Relaxed point defects in K3DyAs2S8 (C2/c)

Each is one defect in a periodic cell, named by the atoms that it adds and removes. Nearby atoms may have rearranged, and its site needn't be the most stable one. Unless it was free, the lattice is the bulk crystal's, which may come from another functional.

K in place of one S atom (As8Dy4K13S31, charge +3), loosely relaxed in r2SCAN+rVV10:
56
Lattice="-10.3074 0 -0.1041 -5.1537 -9.2592 -0.0521 2.3248 0 15.6388" pbc="T T T"
S -10.239 -6.631 0.223
As -3.549 -2.609 0.88
S -9.183 -3.118 1.08
S -3.028 -0.568 1.11
K -3.808 -6.72 1.232
K -6.607 -4.734 1.848
K -6.136 -0.186 1.895
Dy -11.216 -4.593 2.131
S -3.591 -3.794 2.699
S -9.333 -0.029 2.769
As -9.071 -2.124 3.037
S -9.062 -6.057 3.145
S -12.371 -6.499 3.709
K -7.153 -8.972 3.897
S -7.183 -2.545 3.989
S -10.609 -2.998 4.294
As -10.425 -7.011 4.58
S -10.195 -9.101 4.762
S -5.96 -5.973 5.021
K -13.306 -9.072 5.751
Dy -8.051 -4.407 5.892
K -3.012 -4.214 5.905
S -10.256 -5.976 6.461
S -6.076 -9.07 6.774
As -5.838 -6.971 6.974
S -5.831 -3.169 7.243
S -9.207 -2.621 7.583
K -9.127 -9.154 7.73
S -3.924 -6.524 7.921
S -7.281 -6.029 8.322
As -7.296 -2.213 8.553
S -7.031 -0.114 8.721
S -2.823 -3.207 8.953
K -10.216 -4.935 9.481
Dy -5.019 -4.766 9.712
K 0.198 -0.029 9.732
S -7.215 -3.24 10.484
As -2.639 -2.188 10.833
S -2.878 -0.085 10.756
S -2.502 -6.091 11.207
K -5.916 -0.261 11.556
S -5.862 -6.586 11.73
S -0.693 -2.649 11.742
S -4.119 -3.136 12.171
As -3.912 -7.106 12.519
S -3.708 -9.212 12.587
S -9.467 -5.763 12.627
Dy -1.956 -4.353 13.372
K -6.679 -4.27 13.691
K -1.591 -0.092 13.665
As -9.276 -6.99 14.281
S -10.335 -8.753 14.507
S -3.641 -6.203 14.533
S -10.164 -3.87 15.206
S -3.043 -2.692 15.338
K -8.191 -0.562 15.445

K in place of one S atom (As8Dy4K13S31, charge -1), loosely relaxed in r2SCAN+rVV10:
56
Lattice="-10.3074 0 -0.1041 -5.1537 -9.2592 -0.0521 2.3248 0 15.6388" pbc="T T T"
S -10.362 -6.505 0.045
S -2.846 -0.018 0.839
As -3.364 -2.168 0.979
K -4.41 -7.141 1.23
S -9.019 -3.176 1.153
K -11.144 -9.24 1.784
K -6.417 -4.544 1.77
Dy -11.167 -4.765 1.93
S -3.423 -4.596 2.684
S -9.159 -0.166 2.986
As -8.998 -2.273 3.137
S -12.678 -6.329 3.439
S -8.972 -6.118 3.376
K -7.059 -8.894 3.784
S -7.165 -2.72 4.175
S -10.631 -3.156 4.258
As -10.472 -7.357 4.595
S -4.686 -0.189 4.876
S -5.894 -6.028 5.042
K -13.08 -9.131 5.806
Dy -8.229 -4.737 5.809
K -3.021 -4.24 5.801
S -10.349 -6.254 6.574
S -5.94 -9.149 6.733
As -5.767 -7.042 6.956
S -5.819 -3.335 7.285
S -9.188 -2.734 7.514
K -9.056 -9.144 7.726
S -3.875 -6.569 7.942
S -7.267 -6.188 8.288
As -7.304 -2.386 8.548
S -6.987 -0.292 8.803
S -2.794 -3.148 8.902
K -10.174 -4.964 9.559
K -4.937 -9.254 9.714
Dy -4.95 -4.749 9.711
S -7.281 -3.416 10.467
S -2.904 -0.038 10.69
As -2.656 -2.148 10.818
S -2.583 -6.004 11.099
K -11.037 -8.946 11.641
S -5.919 -6.484 11.662
S -0.682 -2.536 11.662
S -4.099 -3.122 12.114
As -3.965 -6.931 12.498
S -3.799 -9.039 12.645
S -9.765 -5.873 12.647
Dy -1.641 -4.242 13.519
K -7.074 -4.295 13.607
K -7.142 -8.939 13.679
S -3.687 -5.894 14.417
S -10.402 -8.786 14.679
As -10.082 -6.601 14.734
S -9.868 -3.36 15.199
S -2.804 -2.461 15.226
K -8.07 -0.8 15.347

K in place of one S atom (As8Dy4K13S31, charge -3), relaxed in r2SCAN+rVV10:
56
Lattice="-10.3074 0 -0.1041 -5.1537 -9.2592 -0.0521 2.3248 0 15.6388" pbc="T T T"
S -10.115 -6.642 0.02
S -9.338 -3.103 0.35
As -3.479 -2.428 0.66
S -3.045 -0.359 0.96
Dy -11.083 -4.569 1.446
K -6.93 -4.612 1.493
K -6.098 -0.084 1.921
K -4.264 -6.51 2.314
S -3.254 -3.521 2.558
As -8.608 -2.127 2.735
S -9.429 -0.07 2.97
S -11.87 -6.475 3.416
S -8.232 -6.533 3.807
S -10.102 -3.434 3.85
K -2.041 -0.594 3.887
S -6.797 -2.526 4.306
As -10.164 -7.048 4.64
S -10.229 -9.161 4.875
S -5.447 -5.593 5.059
Dy -7.969 -4.427 5.613
K -13.279 -9.213 5.719
K -2.669 -4.289 5.81
S -10.363 -5.908 6.476
S -6.067 -8.948 6.637
As -5.683 -6.848 6.835
S -9.099 -2.699 7.492
S -5.494 -2.996 7.589
K -9.161 -8.931 7.736
S -3.853 -6.572 7.959
S -7.296 -5.917 7.952
As -7.246 -2.215 8.575
S -7.121 -0.092 8.778
S -2.544 -3.426 9.012
K -10.079 -4.903 9.839
Dy -4.98 -4.789 9.759
K 0.076 -0.109 9.781
S -7.331 -3.26 10.465
S -3.153 -0.253 10.659
As -2.736 -2.33 10.877
S -6.231 -6.716 11.102
S -2.807 -6.117 11.195
K -11.337 -8.994 11.782
S -0.894 -2.588 11.947
S -4.3 -3.251 12.136
As -4.463 -6.907 12.597
S -4.095 -9.061 12.657
S -10.067 -6.075 12.91
K -7.213 -4.613 13.329
Dy -2.097 -4.64 13.53
K -7.196 -9.062 13.608
S -10.201 -9.022 14.704
S 0.142 -3.542 14.949
As -10.033 -6.871 15.042
S -2.953 -6.333 15.216
S -3.075 -2.568 15.331
K -8.057 -0.224 15.447

K in place of one S atom (As8Dy4K13S31, charge +2, atomic moments summing to 0.6 μB), loosely relaxed in r2SCAN+rVV10:
56
Lattice="-10.3074 0 -0.1041 -5.1537 -9.2592 -0.0521 2.3248 0 15.6388" pbc="T T T"
K -15.349 -9.194 0.018
S -10.215 -6.531 0.086
S -3.344 -6.079 0.471
As -3.269 -2.217 0.588
S -3.119 -0.098 0.605
S -9.252 -3.027 1.205
Dy -11.37 -4.723 1.777
K -6.177 -4.791 1.874
K -6.072 -0.255 2.013
S -3.099 -2.995 2.626
S -9.397 -0.05 3.142
As -9.148 -2.158 3.185
S -9.003 -5.888 3.289
K -7.289 -8.763 3.389
S -12.29 -6.752 3.491
S -7.184 -2.594 4.077
S -10.56 -3.189 4.498
As -10.426 -6.909 4.576
S -9.927 -8.969 4.962
S -6.081 -6.066 5.021
K -3.283 -4.656 5.571
K -13.022 -9.147 5.819
Dy -8.251 -4.44 5.759
S -10.597 -5.799 6.459
K -1.739 -1.422 6.931
As -6.012 -7.081 6.961
S -5.698 -3.264 7.384
S -9.137 -2.581 7.603
K -9.527 -8.285 7.94
S -4.044 -6.811 7.888
S -7.359 -5.893 8.239
As -7.225 -2.32 8.639
S -2.461 -3.81 8.853
S -6.966 -0.233 8.904
K -9.985 -4.97 9.818
Dy -4.903 -4.898 9.751
S -2.707 -0.453 10.038
K 0.411 -0.074 10.001
S -7.222 -3.427 10.492
As -2.498 -2.505 10.614
S -2.643 -6.171 11.172
S -6.003 -6.688 11.514
S -0.699 -2.708 11.808
K -5.834 -0.161 11.81
S -4.093 -3.162 11.925
As -4.098 -7.04 12.549
S -9.904 -6.197 12.803
S -3.8 -9.12 12.867
K -7.093 -9.247 13.28
Dy -1.753 -4.58 13.611
K -6.935 -4.349 13.618
S -4.075 -5.874 14.373
S -9.979 -9.173 14.703
As -9.785 -7.055 14.801
S -9.772 -3.266 14.903
S -2.857 -2.76 15.34

K in place of one Dy atom (As8Dy3K13S32, charge -2), loosely relaxed in r2SCAN+rVV10:
56
Lattice="-10.3074 0 -0.1041 -5.1537 -9.2592 -0.0521 2.3248 0 15.6388" pbc="T T T"
K -10.229 -0.375 -0.091
As -3.373 -2.316 0.748
S -2.997 -0.211 0.903
S -8.818 -3.177 1.064
K -6.156 -4.947 1.873
K -11.327 -4.804 1.858
K -6.148 -0.171 1.892
S -3.519 -3.153 2.721
S -9.312 -0.201 2.865
As -8.949 -2.31 3.024
S -8.631 -6.367 3.736
S -12.296 -6.846 3.842
K -2.055 -0.285 3.879
S -7.049 -2.684 4.033
S -10.327 -3.232 4.45
As -10.392 -7.144 4.762
S -4.988 -0.006 5.005
S -5.624 -5.691 5.082
Dy -8.102 -4.51 5.796
K -2.76 -4.348 5.767
K -8.097 -0.034 5.758
S -6.003 -8.945 6.676
S -10.367 -6.021 6.657
As -5.694 -6.852 6.909
S -5.744 -3.102 7.387
S -9.166 -2.634 7.577
K -9.085 -8.941 7.747
S -3.857 -6.504 8.011
S -7.261 -5.998 8.18
As -7.299 -2.213 8.604
S -7.076 -0.096 8.752
S -2.663 -3.271 8.916
K -4.99 -9.234 9.727
K -10.136 -4.86 9.662
Dy -4.98 -4.658 9.719
S -7.279 -3.23 10.524
S -2.945 -0.102 10.642
As -2.66 -2.21 10.808
S -2.72 -6.02 11.211
S -6.106 -6.538 11.409
K -11.216 -9.034 11.568
S -0.778 -2.586 11.82
S -4.176 -3.11 12.069
As -4.266 -6.851 12.519
S -9.901 -6.041 12.628
S -3.941 -8.937 12.789
K -7.021 -9.243 13.596
Dy -1.872 -4.487 13.585
K -7.24 -4.376 13.64
S -4.369 -5.63 14.305
S -4.952 -0.016 14.422
As -9.905 -7.146 14.539
S 0.341 -3.264 14.986
S -2.944 -2.683 15.363
S -8.03 -6.82 15.511
S -1.427 -6.399 15.569

K in place of one Dy atom (As8Dy3K13S32, charge -1, atomic moments summing to 0.6 μB), relaxed in r2SCAN+rVV10:
56
Lattice="-10.3074 0 -0.1041 -5.1537 -9.2592 -0.0521 2.3248 0 15.6388" pbc="T T T"
K -10.25 -0.327 -0.101
S -3.727 -6.375 -0.031
As -3.378 -2.306 0.746
S -3.009 -0.194 0.913
S -8.835 -3.141 1.06
K -6.16 -4.972 1.861
K -11.331 -4.814 1.871
K -6.144 -0.19 1.9
S -3.545 -3.155 2.709
S -9.293 -0.18 2.854
As -8.955 -2.297 3.033
S -8.639 -6.365 3.718
S -12.301 -6.886 3.837
K -2.04 -0.287 3.887
S -7.04 -2.67 4.011
S -10.334 -3.213 4.447
As -10.384 -7.146 4.759
S -4.989 -0.01 5.004
S -5.634 -5.693 5.079
Dy -8.104 -4.507 5.802
K -2.777 -4.348 5.78
K -8.125 -0.022 5.786
S -10.379 -6.024 6.643
S -6.028 -8.945 6.68
As -5.709 -6.855 6.912
S -5.742 -3.109 7.371
S -9.162 -2.628 7.568
K -9.09 -8.967 7.771
S -3.868 -6.511 8.007
S -7.278 -5.989 8.171
As -7.292 -2.209 8.593
S -7.065 -0.094 8.741
S -2.677 -3.25 8.925
K -10.134 -4.857 9.654
Dy -4.979 -4.656 9.717
K 0.162 0 9.771
S -7.27 -3.221 10.515
S -2.948 -0.098 10.667
As -2.67 -2.204 10.824
S -2.699 -6.027 11.212
S -6.096 -6.543 11.406
K -11.207 -9.066 11.555
S -0.784 -2.601 11.829
S -4.175 -3.125 12.089
As -4.253 -6.869 12.503
S -9.888 -6.02 12.654
S -3.922 -8.954 12.768
K -6.99 -9.241 13.573
Dy -1.885 -4.491 13.571
K -7.206 -4.37 13.627
S -4.352 -5.677 14.312
S -4.945 -0.005 14.436
As -9.909 -7.133 14.545
S 0.35 -3.254 15.005
S -2.947 -2.655 15.352
S -8.019 -6.853 15.52

Dy in place of one S atom (As8Dy5K12S31, charge +3), loosely relaxed in r2SCAN+rVV10:
56
Lattice="-10.3074 0 -0.1041 -5.1537 -9.2592 -0.0521 2.3248 0 15.6388" pbc="T T T"
S -10.812 -6.621 0.527
As -3.421 -2.829 0.562
S -9.113 -2.821 1.045
Dy -13.374 -7.14 1.482
K -6.696 -4.756 1.554
S -2.906 -1.051 1.568
K -5.906 -0.592 1.832
Dy -11.105 -4.366 2.048
S -3.584 -4.437 2.123
S -14.502 -9.084 2.891
As -9.045 -1.997 3.063
S -9.001 -5.798 3.336
S -12.331 -6.27 3.803
K -7.172 -8.629 3.884
S -7.185 -2.494 4.015
S -10.679 -2.742 4.242
S -10.181 -8.954 4.728
As -10.383 -6.861 4.664
S -5.838 -5.867 4.97
K -13.201 -9.082 5.904
Dy -7.994 -4.41 5.933
K -3.075 -4.043 5.882
S -10.312 -5.834 6.533
S -6.036 -9.029 6.67
As -5.75 -6.936 6.894
S -5.815 -3.093 7.239
S -9.176 -2.614 7.6
K -3.964 -0.002 7.805
S -3.851 -6.517 7.856
S -7.222 -6.031 8.23
As -7.28 -2.208 8.608
S -2.762 -3.244 8.935
S -7.011 -0.127 8.896
K -10.086 -4.959 9.581
Dy -4.945 -4.792 9.701
K 0.113 -0.036 9.685
S -7.186 -3.324 10.476
As -2.644 -2.243 10.842
S -2.974 -0.151 10.777
S -2.535 -6.231 11.074
S -5.881 -6.565 11.681
S -0.686 -2.649 11.709
K -5.933 -0.266 11.835
S -4.074 -3.319 12.127
As -3.947 -7.16 12.464
S -9.582 -6.251 12.568
S 1.268 -0.013 12.597
Dy -1.744 -4.577 13.209
K -6.945 -4.306 13.534
K -7.057 -9.019 13.661
S -3.559 -6.287 14.473
As -10.183 -6.694 14.55
S -9.79 -3.544 14.87
S -10.565 -8.859 14.969
S -2.879 -2.733 15.031
K 1.891 -0.384 15.523

Dy in place of one S atom (As8Dy5K12S31, charge -1), relaxed in r2SCAN+rVV10:
56
Lattice="-10.3074 0 -0.1041 -5.1537 -9.2592 -0.0521 2.3248 0 15.6388" pbc="T T T"
S -10.105 -6.339 -0.028
As -3.264 -2.202 0.75
S -2.928 -0.121 0.735
Dy -3.726 -5.237 1.026
S -9.251 -2.915 1.076
K -7.18 -5.089 1.616
K -6.012 -0.047 2.062
Dy -10.918 -4.76 2.179
S -12.756 -6.54 2.638
S -3.151 -3.056 2.76
S -9.239 -0.016 2.974
As -9.014 -2.114 3.101
S -9.113 -6.229 3.599
K -7.229 -9.021 3.748
S -7.104 -2.738 3.903
S -10.422 -3.153 4.449
S -5.868 -5.964 4.84
S -10.08 -9.196 5.044
As -10.761 -7.118 4.983
K -2.905 -4.447 5.712
Dy -8.16 -4.59 5.798
K -8.036 -0.027 5.864
S -6.043 -9.131 6.605
As -5.747 -7.029 6.74
S -10.305 -5.928 6.841
S -5.733 -3.235 7.148
S -9.083 -2.628 7.528
S -3.836 -6.662 7.71
K -9.016 -9.018 7.847
S -7.203 -6.117 8.081
As -7.162 -2.265 8.479
S -6.915 -0.178 8.795
S -2.735 -3.146 8.956
Dy -4.909 -4.87 9.527
K -10.081 -4.812 9.729
K 0.159 -0.112 9.695
S -7.119 -3.352 10.346
S -2.609 -6.228 10.712
S -3.034 -0.213 10.833
As -2.735 -2.308 10.95
S -6.035 -6.647 11.249
K -11.154 -9.108 11.751
S -0.892 -2.729 12.027
S -4.255 -3.404 12.121
As -4.102 -6.935 12.314
S -3.906 -9.082 12.576
S -10.02 -6.154 12.732
Dy -2.168 -4.918 13.152
K -7.329 -4.384 13.242
K -6.993 -8.851 13.539
S -9.928 -9.022 14.718
As -9.896 -6.856 14.894
S -3.062 -6.441 15.228
S -9.892 -3.639 15.262
K -7.829 -0.178 15.468
S -2.833 -2.891 15.573

Dy in place of one S atom (As8Dy5K12S31, charge +2, atomic moments summing to 0.7 μB), loosely relaxed in r2SCAN+rVV10:
56
Lattice="-10.3074 0 -0.1041 -5.1537 -9.2592 -0.0521 2.3248 0 15.6388" pbc="T T T"
S -10.772 -6.622 0.448
As -3.383 -2.776 0.568
S -9.032 -2.982 1.034
Dy -13.398 -7.095 1.43
S -2.978 -0.899 1.441
K -6.59 -4.841 1.692
K -6.014 -0.629 1.781
Dy -10.976 -4.444 2.098
S -3.463 -4.354 2.163
S -14.664 -8.872 2.718
As -8.938 -2.006 3.067
S -8.973 -5.989 3.279
S -12.319 -6.328 3.817
K -7.19 -8.722 3.927
S -7.026 -2.646 4.006
S -10.513 -2.938 4.333
As -10.375 -6.978 4.633
S -10.251 -9.079 4.696
S -5.904 -5.864 5.045
K -13.318 -9.082 5.798
K -3.127 -4.034 5.819
Dy -8.045 -4.355 5.891
S -10.197 -6.024 6.538
S -6.106 -9.006 6.754
As -5.813 -6.908 6.965
S -5.826 -3.094 7.31
S -9.197 -2.582 7.611
K -9.189 -9.193 7.726
S -3.89 -6.495 7.887
S -7.25 -5.983 8.323
As -7.307 -2.183 8.63
S -7.063 -0.086 8.842
S -2.757 -3.257 8.92
K -10.134 -4.909 9.56
K -5.046 -9.25 9.686
Dy -4.98 -4.747 9.711
S -7.214 -3.253 10.525
S -3.011 -0.134 10.736
As -2.662 -2.225 10.813
S -2.516 -6.228 11.113
S -5.883 -6.561 11.672
S -0.711 -2.594 11.7
K -5.977 -0.202 11.782
S -4.078 -3.293 12.113
As -3.954 -7.129 12.492
S -9.526 -6.138 12.525
S -3.895 -9.24 12.607
Dy -1.722 -4.539 13.233
K -7.082 -9.058 13.665
K -6.835 -4.389 13.682
As -10.139 -6.631 14.5
S -3.597 -6.212 14.474
S -9.801 -3.474 14.804
S -10.559 -8.795 14.869
S -2.887 -2.78 15.089
K 1.984 -0.49 15.562

Dy in place of one K atom (As8Dy5K11S32, charge +2), loosely relaxed in r2SCAN+rVV10:
56
Lattice="-10.3074 0 -0.1041 -5.1537 -9.2592 -0.0521 2.3248 0 15.6388" pbc="T T T"
K -5.308 -8.851 0.036
S -1.48 -2.582 0.029
S -10.312 -6.45 0.25
S -3.359 -5.737 0.346
As -3.418 -2.19 0.918
S -8.721 -3.366 1.037
S -3.558 -0.019 1.111
Dy -11.284 -8.596 1.849
K -6.049 -4.938 1.939
Dy -11.216 -4.358 1.916
S -8.726 -0.084 2.621
S -3.379 -3.225 2.821
As -8.69 -2.244 2.879
S -8.986 -5.834 3.267
S -12.317 -6.476 3.41
K -6.996 -9.19 3.754
S -10.439 -2.753 4.067
S -6.939 -2.669 4.065
S -10.271 -8.979 4.49
As -10.441 -6.825 4.525
S -5.925 -6.155 4.99
K -13.345 -9.238 5.758
Dy -8.021 -4.54 5.826
K -3.088 -4.397 5.854
S -10.456 -5.881 6.432
S -6.135 -9.224 6.752
As -5.88 -7.122 6.947
S -5.805 -3.28 7.263
S -9.205 -2.768 7.531
K -4.041 -0.332 7.67
S -3.986 -6.697 7.922
S -7.39 -6.149 8.175
As -7.318 -2.342 8.539
S -7.052 -0.246 8.751
S -2.776 -3.425 8.983
K -10.177 -5.053 9.63
Dy -5.046 -4.881 9.702
K 0.132 -0.247 9.776
S -7.271 -3.367 10.448
S -3.016 -0.288 10.65
As -2.727 -2.379 10.882
S -2.722 -6.205 11.172
S -6.108 -6.739 11.46
K -5.999 -0.275 11.756
S -0.826 -2.804 11.872
S -4.222 -3.298 12.19
As -4.221 -7.131 12.456
S -3.894 -9.215 12.727
S -9.895 -6.029 12.786
Dy -2.031 -4.653 13.494
K -7.054 -4.347 13.532
K -1.849 -0.028 13.577
S -4.224 -6.081 14.376
As -9.845 -6.825 14.766
S -10.004 -8.983 14.889
S -2.811 -2.724 15.345

Dy in place of one K atom (As8Dy5K11S32, charge +1, atomic moments summing to 0.7 μB), relaxed in r2SCAN+rVV10:
56
Lattice="-10.3074 0 -0.1041 -5.1537 -9.2592 -0.0521 2.3248 0 15.6388" pbc="T T T"
K -5.293 -8.827 0.044
S -3.36 -5.778 0.294
S -10.26 -6.556 0.392
As -3.396 -2.22 0.886
S -8.729 -3.388 1.081
S -3.515 -0.05 1.107
Dy -11.294 -8.688 1.768
K -6.02 -4.914 1.92
Dy -11.228 -4.443 1.877
S -8.769 -0.111 2.666
S -3.355 -3.235 2.804
As -8.721 -2.269 2.924
S -12.292 -6.546 3.394
S -8.903 -5.862 3.376
K -6.968 -9.169 3.75
S -10.469 -2.841 4.079
S -6.947 -2.692 4.086
S -10.235 -9.028 4.445
As -10.42 -6.876 4.521
S -5.868 -6.108 5.012
K -13.29 -9.229 5.764
Dy -8.048 -4.554 5.838
K -3.059 -4.426 5.823
S -10.471 -5.955 6.454
S -6.109 -9.212 6.736
As -5.859 -7.11 6.947
S -5.801 -3.281 7.279
S -9.192 -2.736 7.536
K -4.046 -0.271 7.617
S -3.98 -6.691 7.951
S -7.391 -6.157 8.168
As -7.307 -2.331 8.559
S -7.03 -0.237 8.781
S -2.77 -3.395 8.972
K -10.194 -4.995 9.624
Dy -5.034 -4.854 9.723
K 0.133 -0.204 9.79
S -7.281 -3.366 10.459
S -3.059 -0.232 10.607
As -2.747 -2.319 10.862
S -2.759 -6.19 11.159
S -6.142 -6.703 11.466
K -5.998 -0.161 11.832
S -0.849 -2.71 11.853
S -4.226 -3.263 12.167
As -4.253 -7.089 12.468
S -9.972 -5.908 12.621
S -3.934 -9.172 12.759
K -7.078 -9.241 13.538
Dy -1.985 -4.636 13.476
K -7.113 -4.404 13.582
S -4.233 -6.012 14.365
As -9.805 -6.867 14.674
S -10.061 -9.101 14.959
S -2.816 -2.723 15.345
S 0.851 -2.637 15.612

Dy in place of one As atom (As7Dy5K12S32, charge -2), relaxed in r2SCAN+rVV10:
56
Lattice="-10.3074 0 -0.1041 -5.1537 -9.2592 -0.0521 2.3248 0 15.6388" pbc="T T T"
S -10.379 -6.634 -0.105
K -5.134 -8.988 -0.012
S -3.422 -6.162 0.538
Dy -3.179 -2.092 0.754
S -8.017 -8.877 0.93
S -9.499 -3.119 1.207
K -6.241 -4.962 1.764
Dy -11.523 -4.908 1.758
K -6.024 -0.105 1.936
S -3.153 -3.422 2.907
S -9.196 -0.108 2.908
As -9.089 -2.219 3.142
S -9.111 -5.906 3.317
S -12.384 -6.72 3.71
K -7.087 -9.158 3.804
S -7.102 -2.728 3.918
As -10.452 -6.99 4.629
S -10.401 -3.001 4.677
S -10.076 -9.085 4.828
S -6.009 -5.988 4.979
K -13.226 -9.237 5.788
Dy -8.193 -4.434 5.786
K -2.945 -4.359 5.782
S -10.38 -6.01 6.575
S -6.093 -9.094 6.753
As -5.875 -6.982 6.898
S -5.765 -3.137 7.31
S -9.153 -2.631 7.653
S -3.953 -6.595 7.835
K -3.974 -0.099 7.769
S -7.321 -6.013 8.21
As -7.261 -2.267 8.639
S -2.626 -3.262 8.858
S -6.994 -0.163 8.859
Dy -4.935 -4.753 9.651
K -10.083 -4.964 9.762
K 0.176 -0.032 9.753
S -7.219 -3.341 10.523
S -2.931 -0.15 10.649
As -2.612 -2.257 10.789
S -2.712 -6.062 10.879
S -5.999 -6.575 11.434
S -0.736 -2.606 11.814
K -5.911 -0.328 11.789
S -4.135 -3.211 11.993
As -4.047 -6.988 12.335
S -3.796 -9.088 12.601
S -10.463 -6.472 12.696
K -6.954 -9.053 13.623
Dy -1.787 -4.371 13.685
K -6.759 -4.245 13.764
S -3.983 -5.962 14.233
As -9.995 -7.15 14.707
S -9.698 -3.47 14.704
S -4.921 -0.03 14.738
S -3.081 -2.737 15.305

Dy in place of one As atom (As7Dy5K12S32, charge -1, atomic moments summing to 0.6 μB), relaxed in r2SCAN+rVV10:
56
Lattice="-10.3074 0 -0.1041 -5.1537 -9.2592 -0.0521 2.3248 0 15.6388" pbc="T T T"
K -5.119 -8.949 -0.013
S -10.26 -6.77 -0.006
S -13.65 -6.228 0.409
Dy -3.171 -2.064 0.652
S -8.203 -8.708 0.847
S -9.628 -2.969 1.172
Dy -11.5 -4.862 1.781
K -6.028 -4.889 1.897
K -6.176 -0.213 2.005
S -3.172 -3.333 2.824
S -9.318 -0.045 2.948
As -9.182 -2.167 3.147
S -9.078 -5.883 3.293
S -12.387 -6.68 3.679
K -7.166 -8.992 3.816
S -7.182 -2.668 3.902
As -10.453 -6.948 4.6
S -10.467 -3.039 4.649
S -10.105 -9.048 4.797
S -6.017 -5.972 5
K -3.004 -4.313 5.742
K -13.243 -9.174 5.796
Dy -8.198 -4.41 5.789
S -10.374 -5.985 6.547
S -6.099 -9.074 6.747
As -5.869 -6.967 6.927
S -5.761 -3.127 7.3
S -9.156 -2.612 7.638
K -3.992 -0.089 7.742
S -3.94 -6.571 7.848
S -7.309 -5.999 8.242
As -7.256 -2.246 8.62
S -6.999 -0.142 8.84
S -2.612 -3.34 8.891
K -10.056 -4.955 9.726
Dy -4.936 -4.756 9.673
K 0.186 -0.062 9.75
S -7.203 -3.309 10.514
S -2.933 -0.204 10.604
As -2.612 -2.305 10.801
S -2.66 -6.077 11
S -5.977 -6.607 11.457
S -0.736 -2.644 11.844
K -5.916 -0.337 11.76
S -4.133 -3.232 12.032
As -4.044 -7.029 12.389
S -3.802 -9.134 12.64
S -10.253 -6.502 12.724
K -6.999 -9.101 13.456
Dy -1.763 -4.497 13.635
K -6.749 -4.325 13.754
S -3.97 -6.02 14.301
As -9.91 -7.245 14.727
S -9.672 -3.571 14.749
S -4.896 -0.109 14.736
S -3.017 -2.797 15.281

As in place of one S atom (As9Dy4K12S31, charge -1), loosely relaxed in r2SCAN+rVV10:
56
Lattice="-10.3074 0 -0.1041 -5.1537 -9.2592 -0.0521 2.3248 0 15.6388" pbc="T T T"
S -10.321 -6.49 0.097
As -3.522 -6.186 0.754
As -3.245 -2.104 0.804
S -2.986 0.001 0.874
S -8.984 -3.226 1.111
K -11.283 -9.253 1.811
Dy -11.248 -4.598 1.888
K -6.223 -4.728 1.959
S -3.095 -2.993 2.782
S -9.25 -0.103 2.756
As -8.965 -2.189 3.035
S -8.986 -5.985 3.304
S -12.352 -6.537 3.538
K -7.142 -9.064 3.747
S -7.083 -2.569 4.061
S -10.424 -3.146 4.344
As -10.483 -6.903 4.599
S -10.172 -8.996 4.819
S -5.956 -6.068 4.924
K -13.317 -9.165 5.7
Dy -8.154 -4.492 5.77
K -3.086 -4.379 5.788
S -10.512 -5.837 6.487
S -6.124 -9.199 6.679
As -5.904 -7.084 6.849
S -5.849 -3.292 7.16
S -9.197 -2.746 7.623
S -3.996 -6.698 7.81
K -3.977 -0.314 7.775
S -7.427 -6.165 8.093
As -7.257 -2.309 8.516
S -7.038 -0.2 8.654
S -2.9 -3.302 8.993
K -10.271 -5.005 9.678
Dy -5.011 -4.998 9.7
K 0.102 -0.084 9.771
S -7.065 -3.261 10.447
S -3.126 -0.282 10.757
S -2.782 -6.21 10.928
As -2.781 -2.372 10.961
S -6.185 -6.703 11.371
K -11.288 -8.919 11.567
S -0.783 -2.656 11.773
S -4.078 -3.404 12.399
As -4.206 -6.964 12.52
S -3.926 -9.143 12.597
S -9.952 -5.986 12.806
K -7.097 -4.406 13.436
K -6.95 -9.073 13.508
Dy -1.703 -4.361 13.752
S -9.985 -9.143 14.422
As -9.894 -7.03 14.749
S -2.987 -6.322 14.991
S -9.744 -3.137 15.092
K -7.9 -0.269 15.406
S -2.82 -2.551 15.51

As in place of one K atom (As9Dy4K11S32, charge +2), loosely relaxed in r2SCAN+rVV10:
56
Lattice="-10.3074 0 -0.1041 -5.1537 -9.2592 -0.0521 2.3248 0 15.6388" pbc="T T T"
S -4.902 -2.231 -0.033
S -10.36 -6.651 0.081
S -7.819 -8.833 0.491
S -3.2 -5.419 0.564
As -2.856 -1.805 0.622
S -8.968 -3.402 1.132
K -6.354 -0.037 1.892
Dy -11.137 -4.784 2.027
K -6.116 -4.744 1.97
S -2.391 -2.51 2.592
S -9.429 -0.215 2.642
As -9.059 -2.264 3.008
S -9.008 -6.103 3.318
S -12.406 -6.614 3.617
K -7.188 -8.797 3.68
S -7.172 -2.606 4.051
S -10.434 -3.267 4.416
As -10.505 -7.053 4.606
S -10.21 -9.15 4.713
S -5.96 -5.989 4.977
K -8.203 -0.001 5.741
Dy -8.193 -4.531 5.795
K -3.028 -4.312 5.8
S -10.444 -6.047 6.522
S -6.194 -9.211 6.574
As -5.902 -7.124 6.831
S -5.895 -3.314 7.271
S -9.268 -2.83 7.681
K -4.128 -0.013 7.713
S -3.986 -6.747 7.785
S -7.348 -6.252 8.226
As -7.354 -2.395 8.606
S -7.168 -0.291 8.832
S -2.857 -3.535 9.025
Dy -5.1 -5.026 9.57
K -0.025 -0.17 9.598
K -10.169 -5.15 9.662
S -7.155 -3.446 10.528
S -3.174 -0.386 10.655
S -2.754 -6.458 10.87
As -2.724 -2.455 10.886
S -6.057 -6.684 11.678
S -0.698 -2.634 11.656
K -6.105 -0.54 11.748
As -4.078 -7.126 12.344
S -3.951 -3.432 12.449
S -9.934 -5.776 12.848
S 1.148 -0.036 13.001
K -7.417 -9.001 13.503
K -6.982 -4.323 13.679
Dy -1.544 -4.034 13.787
S -3.573 -6.423 14.448
S -10.661 -8.755 14.647
S 0.758 -2.57 14.711
As -9.989 -6.736 14.792
As -3.326 -8.73 15.085
